Relaxed structures: Y2C3N6

In Y2C3N6, one Y atom in 8 was replaced by Cd or Lu. All runs used one cell of 44 atoms, in which the atoms and the lattice relaxed.

Y2C3N6 (C2/m), relaxed in r2SCAN+SOC:
{"group": "C2/m", "cell": {"a": 14.299, "b": 3.779, "c": 5.218, "beta": 95.95}, "sites": [["C", "2a", 0, 0, 0], ["C", "4i", 0.1716, 0.5, 0.0943], ["N", "4i", 0.0119, 0, 0.2353], ["N", "4i", 0.1566, 0.5, 0.8624], ["N", "4i", 0.19, 0.5, 0.3317], ["Y", "4i", 0.1342, 0, 0.5705]]}

Y2C3N6 (C2/m), relaxed in HISS:
{"group": "C2/m", "cell": {"a": 14.229, "b": 3.776, "c": 5.189, "beta": 95.8}, "sites": [["C", "2a", 0, 0, 0], ["C", "4i", 0.1716, 0.5, 0.0943], ["N", "4i", 0.0117, 0, 0.2344], ["N", "4i", 0.1565, 0.5, 0.8638], ["N", "4i", 0.19, 0.5, 0.331], ["Y", "4i", 0.1344, 0, 0.5699]]}

Cd substituting for Y in Y2C3N6 (C2/m), 1 in 8, spin-polarized, relaxed in r2SCAN:
44
Lattice="6.6555 1.8638 5.1585 -7.2061 5.6328 0.0429 -0.5334 -7.5025 5.2117" pbc="T T T"
C -4.783 3.754 0.501
N -2.337 1.871 0.733
N -0.017 0.008 1.213
N -4.629 3.743 1.727
Y -2.178 3.753 2.247
Y -2.208 0.009 2.267
Cd 1.661 -0.005 2.987
Y -5.587 1.913 2.993
N -3.092 -1.881 3.505
N -3.117 1.889 3.499
N -2.962 5.639 3.523
N -0.584 -3.754 3.984
N -0.65 0.007 4.018
N -0.579 3.696 3.978
N 1.794 -1.887 4.472
N -5.413 0 4.502
N 1.812 1.878 4.474
C -2.956 -1.88 4.736
C 4.3 0.001 4.71
C -2.981 1.886 4.73
C -0.542 -7.479 5.208
C -0.545 -3.756 5.207
C -0.578 0.004 5.229
C -0.549 3.714 5.2
C 1.883 -1.877 5.674
C -5.311 0.001 5.71
C 1.889 1.862 5.675
N -2.861 -1.879 5.939
N 4.328 0 5.921
N -2.886 1.882 5.933
N -0.512 -3.763 6.429
N -0.524 3.733 6.423
N -0.524 0.002 6.46
N 2.041 -5.624 6.894
N 2.015 -1.886 6.912
N 2.009 1.866 6.915
Y 4.485 -1.886 7.41
Y -2.739 0.002 7.438
Y 1.109 -0.011 8.149
Y 1.082 -3.797 8.16
N 3.571 -3.763 8.666
N -1.101 0.032 9.18
N 1.227 -1.882 9.663
C 3.697 -3.765 9.898

Cd substituting for Y in Y2C3N6 (C2/m), 1 in 8, spin-polarized, relaxed in PBEsol:
44
Lattice="6.584 1.8541 5.1673 -7.1139 5.5895 0.029 -0.5178 -7.4463 5.2016" pbc="T T T"
C -4.715 3.717 0.492
N -2.305 1.859 0.731
N -0.008 0.01 1.223
N -4.561 3.706 1.724
Y -2.15 3.725 2.237
Y -2.164 0.006 2.255
Cd 1.626 0.001 2.971
Y -5.502 1.895 2.981
N -3.049 -1.868 3.484
N -3.067 1.874 3.479
N -2.935 5.589 3.502
N -0.573 -3.726 3.97
N -0.641 0.01 4.004
N -0.57 3.676 3.967
N 1.778 -1.873 4.464
N -5.329 0.005 4.484
N 1.791 1.872 4.467
C -2.909 -1.864 4.722
C 4.245 -0.003 4.709
C -2.928 1.872 4.717
C -0.523 -7.424 5.203
C -0.527 -3.727 5.197
C -0.56 0.008 5.22
C -0.531 3.69 5.194
C 1.871 -1.858 5.671
C -5.223 0.007 5.697
C 1.875 1.852 5.674
N -2.81 -1.862 5.931
N 4.285 -0.004 5.926
N -2.829 1.869 5.926
N -0.486 -3.732 6.425
N -0.496 3.705 6.423
N -0.494 0.006 6.456
N 2.04 -5.574 6.901
N 2.006 -1.867 6.916
N 2.001 1.858 6.92
Y 4.437 -1.87 7.412
Y -2.674 0.003 7.437
Y 1.092 -3.764 8.148
Y 1.1 -0.005 8.148
N 3.538 -3.728 8.651
N -1.075 0.031 9.163
N 1.238 -1.871 9.648
C 3.669 -3.731 9.89

Cd substituting for Y in Y2C3N6 (C2/m), 1 in 8, spin-polarized, relaxed in HSE06:
44
Lattice="6.6582 1.8637 5.127 -7.2272 5.6609 0.0559 -0.5389 -7.5328 5.1976" pbc="T T T"
C -0.017 0.018 0.008
C -4.8 3.782 0.504
N -2.323 1.863 0.739
N -0.027 -0.007 1.219
N -4.642 3.764 1.726
Y -2.18 3.771 2.245
Y -2.244 0.014 2.304
Cd 1.676 -0.015 3.035
Y -5.616 1.924 2.983
N -3.12 -1.894 3.492
N -3.145 1.908 3.49
N -2.933 5.683 3.522
N -0.582 -3.764 3.972
N -0.672 0.003 4.014
N -0.578 3.708 3.959
N 1.801 -1.907 4.454
N -5.465 -0.019 4.481
N 1.811 1.892 4.452
C -2.987 -1.897 4.721
C 4.333 0.018 4.694
C -3.007 1.906 4.717
C -0.552 -3.765 5.19
C -0.607 -0.003 5.222
C -0.56 3.728 5.177
C 1.885 1.873 5.649
C 1.89 -1.897 5.651
C -5.357 -0.009 5.684
N -2.895 -1.897 5.919
N 4.351 0.018 5.902
N -2.912 1.901 5.916
N -0.528 -3.772 6.41
N -0.546 3.753 6.397
N -0.559 -0.008 6.453
N 2.018 -5.653 6.852
N 2.024 -1.905 6.886
N 2 1.873 6.887
Y 4.496 -1.896 7.38
Y -2.781 0.004 7.38
Y 1.068 -3.809 8.126
Y 1.108 -0.024 8.08
N 3.583 -3.794 8.633
N -1.13 0.03 9.168
N 1.197 -1.878 9.625
C 3.705 -3.799 9.863

Lu substituting for Y in Y2C3N6 (C2/m), 1 in 8, relaxed in r2SCAN:
44
Lattice="6.6127 1.8826 5.1616 -7.1334 5.6478 0.0242 -0.5207 -7.5303 5.1858" pbc="T T T"
C -7.116 5.644 0.037
C -4.739 3.78 0.512
N -2.305 1.884 0.723
N 0.084 0 1.234
N -4.61 3.801 1.746
Y -2.121 0.002 2.234
Y -2.145 3.77 2.236
Lu 1.62 0 2.951
Y -5.516 1.897 2.977
N -3.058 -1.877 3.47
N -3.062 1.883 3.473
N -3.088 5.646 3.474
N -0.569 -3.76 3.965
N -0.531 0.002 3.954
N -0.57 3.766 3.965
N 1.783 -1.837 4.454
N -5.349 0.005 4.495
N 1.785 1.837 4.455
C -2.916 -1.88 4.701
C 4.204 0.002 4.679
C -2.927 1.88 4.706
C -0.521 -3.764 5.187
C -0.507 0.003 5.177
C -0.521 3.764 5.186
C 1.876 -1.86 5.658
C -5.262 -0.017 5.699
C 1.88 1.862 5.659
N -2.819 -1.883 5.904
N 4.318 0.005 5.881
N -2.838 1.877 5.909
N -0.474 -3.767 6.408
N -0.478 0.003 6.399
N -0.473 3.763 6.407
N 2.003 -5.686 6.908
N 2.013 -1.885 6.89
N 2.02 1.888 6.891
Y 4.472 -1.883 7.394
Y -2.664 -0.007 7.425
Y 1.094 -3.781 8.139
Y 1.093 0.002 8.136
N 3.547 -3.769 8.636
N -1.093 -0.008 9.163
N 1.268 -1.887 9.655
C 3.69 -3.767 9.867

Lu substituting for Y in Y2C3N6 (C2/m), 1 in 8, relaxed in PBEsol:
44
Lattice="6.5501 1.8685 5.1735 -7.0509 5.6051 0.0052 -0.5009 -7.4734 5.1784" pbc="T T T"
C -7.035 5.601 0.015
C -4.683 3.751 0.5
N -2.27 1.87 0.719
N 0.094 0 1.236
N -4.548 3.771 1.74
Y -2.092 0.002 2.226
Y -2.115 3.742 2.228
Lu 1.61 0 2.951
Y -5.444 1.883 2.959
N -3.017 -1.863 3.447
N -3.019 1.869 3.451
N -3.044 5.604 3.451
N -0.524 0.003 3.942
N -0.561 -3.733 3.953
N -0.562 3.737 3.952
N 1.769 -1.824 4.453
N -5.281 0.005 4.47
N 1.77 1.824 4.454
C -2.869 -1.866 4.685
C 4.171 0.002 4.681
C -2.878 1.866 4.689
C -0.501 -3.736 5.18
C -0.488 0.004 5.171
C -0.501 3.736 5.179
C 1.867 -1.847 5.663
C -5.187 -0.015 5.679
C 1.871 1.848 5.664
N -2.767 -1.868 5.893
N 4.29 0.005 5.889
N -2.783 1.863 5.899
N -0.442 -3.739 6.406
N -0.447 0.004 6.398
N -0.441 3.735 6.406
N 2.001 -5.641 6.913
N 2.011 -1.872 6.902
N 2.017 1.875 6.902
Y 4.439 -1.868 7.398
Y -2.615 -0.006 7.409
Y 1.105 -3.753 8.133
Y 1.103 0.002 8.129
N 3.527 -3.74 8.625
N -1.066 -0.007 9.14
N 1.275 -1.873 9.642
C 3.676 -3.738 9.863

Lu substituting for Y in Y2C3N6 (C2/m), 1 in 8, relaxed in r2SCAN+SOC:
44
Lattice="6.6126 1.883 5.1585 -7.1336 5.6479 0.0249 -0.5215 -7.5308 5.1834" pbc="T T T"
C -7.116 5.643 0.038
C -4.74 3.781 0.511
N -2.306 1.884 0.723
N 0.085 -0.001 1.233
N -4.612 3.803 1.744
Y -2.12 0.002 2.233
Y -2.146 3.771 2.235
Lu 1.619 0.001 2.949
Y -5.517 1.897 2.976
N -3.058 -1.877 3.469
N -3.062 1.883 3.473
N -3.088 5.647 3.473
N -0.569 -3.76 3.963
N -0.529 0.002 3.952
N -0.57 3.766 3.963
N 1.783 -1.835 4.451
N -5.349 0.005 4.493
N 1.785 1.836 4.452
C -2.916 -1.88 4.7
C 4.205 0.002 4.677
C -2.928 1.88 4.704
C -0.521 -3.763 5.184
C -0.507 0.003 5.175
C -0.522 3.765 5.184
C 1.874 -1.86 5.654
C -5.263 -0.017 5.696
C 1.879 1.861 5.656
N -2.82 -1.883 5.902
N 4.318 0.005 5.878
N -2.839 1.876 5.907
N -0.475 -3.767 6.405
N -0.48 0.003 6.396
N -0.474 3.764 6.404
N 2.001 -5.688 6.904
N 2.011 -1.886 6.886
N 2.019 1.888 6.887
Y 4.471 -1.882 7.39
Y -2.665 -0.007 7.422
Y 1.093 -3.782 8.135
Y 1.092 0.002 8.132
N 3.547 -3.769 8.632
N -1.094 -0.008 9.159
N 1.268 -1.888 9.65
C 3.689 -3.767 9.863
